Relaxed structures from a DFT study of Al(N(CH3)2)Cp adsorbed on Al/Ir-terminated IrAl(110)

They can include metastable forms and reference structures, such as a clean host or a free molecule. Learned potentials proposed many of the starting structures, and made any amorphous part.

A slab (Al33C7H11Ir32N), relaxed in rev-vdW-DF2 with the first 32 atoms held:
84
Lattice="10.4141 0 0 -3.4714 9.8185 0 0 0 25" pbc="T T F"
Ir 0.868 1.227 6
Al 3.471 1.227 6
Ir 6.075 1.227 6
Al 8.678 1.227 6
Al 0 3.682 6
Ir 2.603 3.682 6
Al 5.207 3.682 6
Ir 7.81 3.682 6
Ir -0.868 6.136 6
Al 1.736 6.136 6
Ir 4.339 6.136 6
Al 6.943 6.136 6
Al -1.736 8.591 6
Ir 0.868 8.591 6
Al 3.471 8.591 6
Ir 6.075 8.591 6
Al 0 0 8.126
Ir 2.603 0 8.126
Al 5.207 0 8.126
Ir 7.81 0 8.126
Ir -0.868 2.455 8.126
Al 1.736 2.455 8.126
Ir 4.339 2.455 8.126
Al 6.943 2.455 8.126
Al -1.736 4.909 8.126
Ir 0.868 4.909 8.126
Al 3.471 4.909 8.126
Ir 6.075 4.909 8.126
Ir -2.603 7.364 8.126
Al 0 7.364 8.126
Ir 2.603 7.364 8.126
Al 5.207 7.364 8.126
Ir 0.869 1.228 10.197
Ir 6.064 1.226 10.194
Al 8.682 1.253 10.248
Ir 2.594 3.683 10.198
Al 5.19 3.665 10.248
Ir 7.789 3.697 10.195
Ir 4.326 6.141 10.211
Ir -0.882 6.15 10.206
Ir 0.894 8.572 10.228
Ir 6.084 8.595 10.197
Al 3.465 1.221 10.274
Al -0.024 3.687 10.278
Al 1.729 6.129 10.298
Al 6.96 6.141 10.302
Al -1.728 8.598 10.271
Al 3.473 8.597 10.283
Ir 7.826 0.078 12.25
Ir 4.322 2.462 12.273
Ir 9.528 2.459 12.288
Ir 0.834 4.883 12.287
Ir 6.051 4.922 12.296
Ir -0.878 9.811 12.282
Ir 2.57 7.396 12.366
Al 5.175 7.427 12.378
Ir 7.781 7.364 12.361
Al 0.008 0.007 12.539
Al 5.202 0.047 12.47
Al 1.714 2.437 12.508
Al 6.941 2.518 12.501
Al 3.471 4.895 12.484
Al -0.063 7.326 12.482
Al -1.688 4.837 12.956
Al 6.775 6.112 14.315
H 2.457 7.616 14.492
C 3.375 7.049 14.791
N 8.292 5.119 14.996
H 4.828 8.72 15.031
H 7.158 3.339 15.241
H 2.568 4.989 15.198
H -0.888 6.829 15.24
C 4.582 7.668 15.174
C 3.385 5.703 15.302
H 8.874 3.195 15.71
C 7.998 3.867 15.719
H -0.126 5.285 15.729
C -1.071 5.858 15.723
C 5.387 6.695 15.867
C 4.581 5.491 15.965
H 4.885 4.567 16.454
H 6.141 6.981 16.611
H 7.726 4.078 16.77
H -1.373 6.039 16.771

A slab (Al33C7H11Ir32N), relaxed in rev-vdW-DF2 with the first 32 atoms held:
84
Lattice="10.4141 0 0 -3.4714 9.8185 0 0 0 25" pbc="T T F"
Ir 0.868 1.227 6
Al 3.471 1.227 6
Ir 6.075 1.227 6
Al 8.678 1.227 6
Al 0 3.682 6
Ir 2.603 3.682 6
Al 5.207 3.682 6
Ir 7.81 3.682 6
Ir -0.868 6.136 6
Al 1.736 6.136 6
Ir 4.339 6.136 6
Al 6.943 6.136 6
Al -1.736 8.591 6
Ir 0.868 8.591 6
Al 3.471 8.591 6
Ir 6.075 8.591 6
Al 0 0 8.126
Ir 2.603 0 8.126
Al 5.207 0 8.126
Ir 7.81 0 8.126
Ir -0.868 2.455 8.126
Al 1.736 2.455 8.126
Ir 4.339 2.455 8.126
Al 6.943 2.455 8.126
Al -1.736 4.909 8.126
Ir 0.868 4.909 8.126
Al 3.471 4.909 8.126
Ir 6.075 4.909 8.126
Ir -2.603 7.364 8.126
Al 0 7.364 8.126
Ir 2.603 7.364 8.126
Al 5.207 7.364 8.126
Ir 0.872 1.225 10.195
Ir 6.067 1.229 10.195
Al 8.679 1.237 10.248
Ir 2.606 3.677 10.194
Ir 7.796 3.696 10.205
Ir -0.882 6.142 10.208
Ir 4.346 6.132 10.206
Ir 0.868 8.594 10.2
Ir 6.084 8.586 10.204
Al 3.468 1.225 10.274
Al -0.011 3.688 10.284
Al 5.2 3.674 10.268
Al 1.732 6.132 10.254
Al 6.954 6.137 10.314
Al -1.733 8.594 10.276
Al 3.474 8.595 10.271
Ir 7.819 0.045 12.257
Ir 9.538 2.433 12.268
Ir 4.331 2.452 12.278
Ir 0.892 4.917 12.269
Ir 6.079 4.928 12.337
Ir 2.572 7.358 12.264
Ir -0.871 9.816 12.284
Ir 7.796 7.356 12.359
Al 5.213 0.006 12.489
Al 1.722 2.455 12.502
Al 6.944 2.503 12.497
Al 3.498 4.905 12.527
Al -0.039 7.346 12.491
Al 5.159 7.409 12.477
Al -3.464 9.804 12.533
Al -1.625 4.84 12.891
Al 6.905 6.054 14.399
N 8.497 5.049 14.91
H 2.91 7.479 15.037
H 7.424 3.232 15.192
H -0.75 6.808 15.172
C 3.828 7.04 15.431
H 5.231 8.763 15.386
H 9.173 3.121 15.526
H 0.109 5.286 15.545
C 8.285 3.771 15.617
C -0.863 5.806 15.615
C 5.04 7.711 15.596
H 3.217 4.921 15.83
C 3.985 5.693 15.864
C 6.004 6.774 16.134
C 5.287 5.522 16.323
H 8.087 3.95 16.689
H -1.122 5.927 16.682
H 6.867 7.079 16.735
H 5.7 4.616 16.763

A slab (Al33C7H11Ir32N), relaxed in rev-vdW-DF2 with the first 32 atoms held:
84
Lattice="10.4141 0 0 -3.4714 9.8185 0 0 0 25" pbc="T T F"
Ir 0.868 1.227 6
Al 3.471 1.227 6
Ir 6.075 1.227 6
Al 8.678 1.227 6
Al 0 3.682 6
Ir 2.603 3.682 6
Al 5.207 3.682 6
Ir 7.81 3.682 6
Ir -0.868 6.136 6
Al 1.736 6.136 6
Ir 4.339 6.136 6
Al 6.943 6.136 6
Al -1.736 8.591 6
Ir 0.868 8.591 6
Al 3.471 8.591 6
Ir 6.075 8.591 6
Al 0 0 8.126
Ir 2.603 0 8.126
Al 5.207 0 8.126
Ir 7.81 0 8.126
Ir -0.868 2.455 8.126
Al 1.736 2.455 8.126
Ir 4.339 2.455 8.126
Al 6.943 2.455 8.126
Al -1.736 4.909 8.126
Ir 0.868 4.909 8.126
Al 3.471 4.909 8.126
Ir 6.075 4.909 8.126
Ir -2.603 7.364 8.126
Al 0 7.364 8.126
Ir 2.603 7.364 8.126
Al 5.207 7.364 8.126
Ir 0.875 1.224 10.193
Ir 6.071 1.227 10.197
Al 8.68 1.229 10.249
Ir 2.608 3.678 10.194
Ir 7.804 3.693 10.209
Ir -0.886 6.144 10.207
Al 1.728 6.134 10.247
Ir 4.348 6.13 10.205
Ir 0.864 8.597 10.196
Ir 6.084 8.583 10.205
Al 3.472 1.23 10.272
Al -0.008 3.688 10.284
Al 5.206 3.678 10.278
Al 6.946 6.126 10.315
Al -1.731 8.596 10.275
Al 3.469 8.588 10.272
Ir 2.608 0.01 12.28
Ir 7.812 0.031 12.258
Ir 9.545 2.417 12.264
Ir 4.338 2.454 12.284
Ir 0.889 4.923 12.263
Ir 2.569 7.34 12.259
Ir 7.791 7.343 12.349
Ir 6.082 4.923 12.356
Al 1.728 2.465 12.501
Al 6.942 2.488 12.492
Al 3.489 4.903 12.524
Al -0.044 7.348 12.495
Al 5.152 7.396 12.485
Al -3.457 9.789 12.521
Al 1.741 9.81 12.495
Al -1.635 4.816 12.873
Al 7.039 6.185 14.43
N 8.515 4.993 14.895
H 4.435 9.338 15.12
H 7.221 3.324 15.16
H -0.519 6.588 15.19
H 0.165 4.959 15.438
H 3.801 6.749 15.376
H 8.945 2.983 15.482
C 5.086 8.559 15.518
C 8.148 3.741 15.586
C -0.735 5.583 15.584
C 4.754 7.205 15.638
C 6.418 8.744 15.964
H 6.973 9.681 15.954
C 5.893 6.506 16.169
C 6.923 7.507 16.389
H 7.979 3.929 16.662
H 5.855 5.526 16.651
H -0.93 5.671 16.668
H -2.532 7.337 16.875

A slab (Al33C7H11Ir32N), relaxed in rev-vdW-DF2 with the first 32 atoms held:
84
Lattice="10.4141 0 0 -3.4714 9.8185 0 0 0 25" pbc="T T F"
Ir 0.868 1.227 6
Al 3.471 1.227 6
Ir 6.075 1.227 6
Al 8.678 1.227 6
Al 0 3.682 6
Ir 2.603 3.682 6
Al 5.207 3.682 6
Ir 7.81 3.682 6
Ir -0.868 6.136 6
Al 1.736 6.136 6
Ir 4.339 6.136 6
Al 6.943 6.136 6
Al -1.736 8.591 6
Ir 0.868 8.591 6
Al 3.471 8.591 6
Ir 6.075 8.591 6
Al 0 0 8.126
Ir 2.603 0 8.126
Al 5.207 0 8.126
Ir 7.81 0 8.126
Ir -0.868 2.455 8.126
Al 1.736 2.455 8.126
Ir 4.339 2.455 8.126
Al 6.943 2.455 8.126
Al -1.736 4.909 8.126
Ir 0.868 4.909 8.126
Al 3.471 4.909 8.126
Ir 6.075 4.909 8.126
Ir -2.603 7.364 8.126
Al 0 7.364 8.126
Ir 2.603 7.364 8.126
Al 5.207 7.364 8.126
Ir 0.875 1.224 10.192
Ir 6.07 1.227 10.196
Al 8.68 1.228 10.247
Ir 2.608 3.677 10.193
Ir 7.805 3.693 10.209
Ir -0.886 6.143 10.208
Al 1.729 6.134 10.247
Ir 4.348 6.13 10.205
Ir 0.864 8.597 10.196
Ir 6.085 8.582 10.204
Al 3.472 1.229 10.271
Al -0.008 3.687 10.284
Al 5.207 3.678 10.28
Al 6.947 6.126 10.315
Al -1.731 8.595 10.278
Al 3.469 8.588 10.273
Ir 2.609 0.011 12.28
Ir 7.815 0.031 12.258
Ir 9.544 2.414 12.263
Ir 4.337 2.451 12.284
Ir 0.891 4.923 12.262
Ir 2.569 7.34 12.258
Ir 6.084 4.923 12.356
Ir 7.79 7.339 12.353
Al 1.727 2.465 12.502
Al 6.94 2.486 12.492
Al 3.489 4.901 12.52
Al -0.043 7.349 12.495
Al 5.152 7.396 12.484
Al -3.457 9.788 12.52
Al 1.744 9.809 12.497
Al -1.635 4.813 12.867
Al 7.05 6.178 14.443
N 8.529 4.98 14.889
H 4.424 9.242 15.143
H 7.238 3.31 15.156
H -0.508 6.577 15.186
H 0.184 4.949 15.414
H 3.753 6.66 15.376
H 8.963 2.968 15.465
C 5.062 8.452 15.541
C 8.167 3.725 15.577
C -0.717 5.568 15.573
C 4.71 7.099 15.651
C 6.393 8.612 15.986
H 6.965 9.539 15.98
C 5.832 6.381 16.178
C 6.882 7.359 16.401
H 5.794 5.381 16.613
H 8.005 3.91 16.655
H -0.902 5.645 16.66
H 7.828 7.175 16.907

A slab (Al33C7H11Ir32N), relaxed in rev-vdW-DF2 with the first 32 atoms held:
84
Lattice="10.4141 0 0 -3.4714 9.8185 0 0 0 25" pbc="T T F"
Ir 0.868 1.227 6
Al 3.471 1.227 6
Ir 6.075 1.227 6
Al 8.678 1.227 6
Al 0 3.682 6
Ir 2.603 3.682 6
Al 5.207 3.682 6
Ir 7.81 3.682 6
Ir -0.868 6.136 6
Al 1.736 6.136 6
Ir 4.339 6.136 6
Al 6.943 6.136 6
Al -1.736 8.591 6
Ir 0.868 8.591 6
Al 3.471 8.591 6
Ir 6.075 8.591 6
Al 0 0 8.126
Ir 2.603 0 8.126
Al 5.207 0 8.126
Ir 7.81 0 8.126
Ir -0.868 2.455 8.126
Al 1.736 2.455 8.126
Ir 4.339 2.455 8.126
Al 6.943 2.455 8.126
Al -1.736 4.909 8.126
Ir 0.868 4.909 8.126
Al 3.471 4.909 8.126
Ir 6.075 4.909 8.126
Ir -2.603 7.364 8.126
Al 0 7.364 8.126
Ir 2.603 7.364 8.126
Al 5.207 7.364 8.126
Ir 0.874 1.224 10.192
Ir 6.074 1.226 10.199
Ir 2.603 3.682 10.199
Ir 7.787 3.693 10.201
Ir 4.358 6.118 10.202
Ir -0.898 6.162 10.22
Ir 0.862 8.596 10.192
Ir 6.11 8.57 10.22
Al 3.472 1.228 10.266
Al 8.678 1.23 10.264
Al -0.001 3.681 10.279
Al 5.194 3.663 10.278
Al 1.738 6.137 10.264
Al 6.951 6.148 10.314
Al -1.73 8.6 10.327
Al 3.47 8.591 10.279
Ir 7.823 0.018 12.279
Ir 2.637 0.051 12.302
Ir 4.323 2.434 12.283
Ir 9.54 2.433 12.274
Ir 0.878 4.929 12.277
Ir 2.584 7.352 12.274
Al -1.71 4.849 12.419
Ir 6.087 4.918 12.355
Al 5.138 7.375 12.414
Al 0.024 0.024 12.456
Al 1.716 2.479 12.531
Al 6.937 2.464 12.529
Al 3.485 4.909 12.528
Al 0.012 7.397 12.454
Ir 7.804 7.359 12.472
Al 1.762 9.811 12.536
Al 6.442 5.629 14.606
N 7.683 7.138 14.724
H -1.025 5.869 14.98
H 6.151 8.596 15.032
H -0.706 7.611 15.212
H -2.594 9.201 15.242
C -1.446 6.807 15.376
C 7.152 8.338 15.407
H 3.947 2.726 15.505
H 3.15 5.279 15.751
C 4.553 3.55 15.877
C 4.138 4.888 15.993
H 6.53 2.572 16.193
C 5.912 3.468 16.227
C 5.24 5.675 16.418
H -1.589 6.697 16.468
H 7.088 8.159 16.497
C 6.374 4.765 16.573
H 5.191 6.698 16.788
H 7.307 4.998 17.087

A slab (Al33C7H11Ir32N), relaxed in rev-vdW-DF2 with the first 32 atoms held:
84
Lattice="10.4141 0 0 -3.4714 9.8185 0 0 0 25" pbc="T T F"
Ir 0.868 1.227 6
Al 3.471 1.227 6
Ir 6.075 1.227 6
Al 8.678 1.227 6
Al 0 3.682 6
Ir 2.603 3.682 6
Al 5.207 3.682 6
Ir 7.81 3.682 6
Ir -0.868 6.136 6
Al 1.736 6.136 6
Ir 4.339 6.136 6
Al 6.943 6.136 6
Al -1.736 8.591 6
Ir 0.868 8.591 6
Al 3.471 8.591 6
Ir 6.075 8.591 6
Al 0 0 8.126
Ir 2.603 0 8.126
Al 5.207 0 8.126
Ir 7.81 0 8.126
Ir -0.868 2.455 8.126
Al 1.736 2.455 8.126
Ir 4.339 2.455 8.126
Al 6.943 2.455 8.126
Al -1.736 4.909 8.126
Ir 0.868 4.909 8.126
Al 3.471 4.909 8.126
Ir 6.075 4.909 8.126
Ir -2.603 7.364 8.126
Al 0 7.364 8.126
Ir 2.603 7.364 8.126
Al 5.207 7.364 8.126
Ir 0.864 1.231 10.199
Ir 6.11 1.213 10.221
Ir 2.599 3.685 10.196
Al 5.198 3.676 10.242
Ir 7.804 3.686 10.202
Ir -0.877 6.145 10.2
Ir 4.307 6.153 10.232
Al -1.733 8.603 10.247
Ir 0.892 8.565 10.223
Ir 6.053 8.613 10.231
Al 3.467 1.233 10.276
Al 8.685 1.243 10.303
Al -0.001 3.683 10.256
Al 1.72 6.125 10.303
Al 6.943 6.136 10.294
Al 3.466 8.594 10.292
Ir -0.832 2.489 12.293
Ir 4.363 2.485 12.272
Ir 0.845 4.863 12.29
Ir 6.054 4.895 12.316
Ir -2.601 7.371 12.333
Ir -0.885 9.797 12.271
Al 5.132 0.06 12.388
Ir 2.601 7.409 12.426
Al 5.197 7.366 12.412
Ir 4.299 9.8 12.422
Al 0.007 0.009 12.472
Al 1.765 2.441 12.541
Al 6.973 2.494 12.491
Al -1.734 4.908 12.485
Al 3.453 4.895 12.474
Al -0.037 7.318 12.485
Al 6.625 6.409 14.318
C 2.543 8.331 14.447
C 3.415 9.554 14.444
C 3.41 7.171 14.483
C 4.795 9.113 14.477
C 4.85 7.609 14.694
H 6.549 0.651 14.935
H 1.567 8.354 14.938
H 5.558 9.736 14.949
H 3.068 6.246 14.955
H -1.197 5.807 15.41
H 5.117 7.439 15.759
N 7.17 5.792 15.932
H 8.67 4.293 16.181
C -1.87 5.396 16.18
H 5.225 5.539 16.732
C 6.27 5.258 16.935
H 6.305 4.149 16.968
H -1.522 5.769 17.164
H 6.53 5.624 17.948
